Relaxed structures: GaAs0.375Sb0.625/Al0.4375Ga0.5625As0.5Sb0.5 on InP(001)

Each layer is strained to the substrate's lattice, and an alloy is one quasirandom cell.

A superlattice of the two layers (Al11As23Ga37Sb25), relaxed in r2SCAN:
96
Lattice="8.3226 0 0 0 8.3226 0 0 0 35.6437" pbc="T T T"
Ga 4.064 4.218 0.724
Ga 0.103 4.167 0.825
Ga 4.04 8.271 0.752
Ga 0.128 8.313 0.859
Sb 6.213 0 2.247
Sb 6.213 4.165 2.248
As 2.115 4.164 2.258
As 2.118 8.32 2.299
Ga 2.11 2.088 3.695
Ga 2.149 6.234 3.663
Ga 6.219 2.081 3.822
Ga 6.144 6.244 3.799
As 0.022 2.084 5.132
As 4.138 2.084 5.165
Sb 0.015 6.24 5.22
As 4.12 6.239 5.17
Ga 4.143 0.004 6.546
Ga 4.145 4.158 6.549
Ga 0.008 0.133 6.645
Ga 0.007 4.029 6.649
Sb 2.109 0.044 8.181
Sb 6.206 0.041 8.185
Sb 2.11 4.117 8.182
Sb 6.206 4.12 8.186
Ga 2.078 6.242 9.683
Ga 6.246 6.24 9.728
Ga 2.189 2.081 9.808
Ga 6.125 2.082 9.845
Sb 0.024 2.082 11.299
As 4.128 2.082 11.301
Sb 0.032 6.238 11.297
Sb 4.134 6.24 11.287
Ga 4.086 0.108 12.772
Ga 4.075 4.053 12.78
Ga 0.1 0.002 12.877
Ga 0.107 4.157 12.889
As 2.127 0.033 14.274
Sb 6.22 0.038 14.319
As 2.127 4.124 14.305
Sb 6.217 4.118 14.316
Ga 2.19 6.256 15.626
Ga 2.087 2.06 15.751
Ga 6.108 6.236 15.815
Ga 6.266 2.082 15.951
As 4.12 2.067 17.21
Sb 0.04 6.256 17.158
As 4.096 6.252 17.206
As 0.068 2.067 17.261
Ga 4.128 0.008 18.613
Ga 4.068 4.152 18.557
Al 0.029 0.067 18.723
Ga 0.115 4.107 18.653
As 6.207 8.314 20.028
As 2.127 4.17 20.078
Sb 6.219 4.157 20.083
As 2.115 8.316 20.076
Al 2.115 2.08 21.408
Ga 6.21 1.953 21.52
Al 2.171 6.249 21.476
Al 6.137 6.371 21.566
Sb 0.033 2.032 23.023
Sb 0.024 6.283 23.028
As 4.124 6.291 23.004
Sb 4.132 2.054 23.082
Ga 4.163 4.293 24.469
Al 8.318 4.156 24.564
Ga 4.065 8.21 24.583
Al 0.132 8.317 24.693
Sb 2.12 4.189 26.108
Sb 6.2 4.202 26.117
As 2.129 8.272 26.126
Sb 6.214 8.29 26.115
Ga 2.189 1.972 27.545
Ga 6.114 2.081 27.645
Al 2.094 6.343 27.665
Ga 6.237 6.251 27.746
As 4.122 2.045 29.079
Sb 0.019 2.055 29.067
As 0.028 6.289 29.073
As 4.141 6.272 29.082
Ga 4.075 4.162 30.411
Ga 0.103 4.277 30.486
Ga 4.164 8.314 30.512
Al 8.311 8.211 30.61
As 2.115 4.208 31.908
Sb 6.223 4.187 31.942
As 2.105 8.279 31.918
As 6.207 8.273 31.972
Al 2.069 2.081 33.193
Ga 6.255 1.981 33.38
Al 2.195 6.248 33.356
Al 6.099 6.333 33.512
Sb 4.099 2.069 34.846
Sb 0.065 2.061 34.903
Sb 0.044 6.257 34.901
As 4.087 6.26 34.941
